Relaxed surfaces of Te3CrO12 (P21)

Miller indices refer to the conventional cell with roughly a = 5.2 Å, b = 4.9 Å, c = 15.3 Å, beta = 95.9°. A slab's termination, or an adsorbate's site, needn't be the most stable one. Unless it was free, the lattice is the bulk crystal's, which may come from another functional.

A (001) slab (2 Cr, 24 O and 6 Te atoms), relaxed in r2SCAN+rVV10:
32
Lattice="4.8714 0 0 0 5.2037 0 0 0 29.4372" pbc="T T F"
O 0.632 2.495 7.138
O 2.816 1.414 7.868
Cr 1.484 2.056 8.363
O 0.645 0.876 9.374
O 1.748 3.451 9.39
O 3.322 0 10.614
O 3.977 2.604 10.626
Te 0.003 0.996 11.157
Te 2.434 3.6 11.171
O 1.561 1.981 11.715
O 0.868 4.579 11.676
O 4.165 1.151 12.933
O 3.134 3.763 12.945
O 1.56 0.326 14.21
O 0.859 2.934 14.219
Te 4.865 1.3 14.713
Te 2.429 3.903 14.724
O 3.295 2.27 15.219
O 3.995 4.878 15.228
O 0.699 1.44 16.492
O 1.729 4.052 16.504
O 3.997 3.223 17.723
O 3.304 0.625 17.761
Te 4.87 1.604 18.266
Te 2.439 4.208 18.28
O 0.886 0 18.823
O 1.542 2.599 18.811
O 4.184 1.753 20.047
O 3.081 4.327 20.063
Cr 3.92 3.148 21.074
O 0.38 3.79 21.569
O 3.068 2.709 22.299

A (001) slab (4 Cr, 48 O and 12 Te atoms), relaxed in r2SCAN+rVV10 with the first 38 atoms held:
64
Lattice="4.8714 0 0 0 5.2037 0 0 0 44.7495" pbc="T T F"
O 1.555 0.323 14.213
O 0.859 2.933 14.222
Te 4.862 1.3 14.709
Te 2.426 3.904 14.729
O 3.295 2.271 15.215
O 3.991 4.881 15.224
O 0.697 1.438 16.486
O 1.726 4.05 16.505
O 3.99 3.218 17.713
O 3.305 0.616 17.753
Te 4.867 1.6 18.254
Te 2.438 4.204 18.28
O 0.889 0.004 18.821
O 1.532 2.601 18.808
O 4.153 1.755 20.018
O 3.086 4.321 20.061
Cr 3.932 3.137 21.064
O 0.411 3.762 21.538
O 3.083 2.698 22.297
O 0.647 1.102 22.452
O 2.847 0.038 23.211
Cr 1.497 0.663 23.686
O 1.717 2.045 24.731
O 0.65 4.683 24.688
O 3.967 1.199 25.942
O 3.325 3.796 25.929
Te 2.431 2.2 26.496
Te 0.002 4.8 26.47
O 1.555 0.582 27.036
O 0.87 3.184 26.997
O 4.162 4.954 28.244
O 3.133 2.362 28.263
O 0.859 1.529 29.534
O 1.555 4.123 29.525
Te 2.426 2.5 30.041
Te 4.862 5.1 30.021
O 3.295 0.867 30.528
O 3.991 3.477 30.537
O 0.637 2.497 7.135
O 2.819 1.417 7.872
Cr 1.486 2.059 8.363
O 0.642 0.879 9.372
O 1.746 3.453 9.391
O 3.32 0.002 10.614
O 3.975 2.607 10.627
Te 0.001 0.998 11.154
Te 2.432 3.602 11.173
O 1.558 1.983 11.715
O 0.866 4.581 11.676
O 4.162 1.153 12.93
O 3.131 3.765 12.947
O 0.695 0.035 31.803
O 1.727 2.647 31.819
O 3.994 1.817 33.035
O 3.302 4.422 33.074
Te 4.868 0.198 33.576
Te 2.437 2.802 33.596
O 1.539 1.193 34.123
O 0.884 3.798 34.135
O 4.182 0.347 35.358
O 3.078 2.921 35.378
Cr 3.921 1.741 36.387
O 0.383 2.383 36.877
O 3.072 1.303 37.614
